Relaxed crystal structures

Na3SF (Pm-3m), relaxed in r2SCAN:
{"group": "Pm-3m", "cell": {"a": 4.383}, "sites": [["Na", "3c", 0, 0.5, 0.5], ["S", "1a", 0, 0, 0], ["F", "1b", 0.5, 0.5, 0.5]]}

Na3TeF (Pm-3m), relaxed in r2SCAN:
{"group": "Pm-3m", "cell": {"a": 4.667}, "sites": [["Na", "3c", 0, 0.5, 0.5], ["Te", "1a", 0, 0, 0], ["F", "1b", 0.5, 0.5, 0.5]]}

K3PtF (Pm-3m), relaxed in r2SCAN:
{"group": "Pm-3m", "cell": {"a": 5.073}, "sites": [["K", "3c", 0, 0.5, 0.5], ["Pt", "1a", 0, 0, 0], ["F", "1b", 0.5, 0.5, 0.5]]}
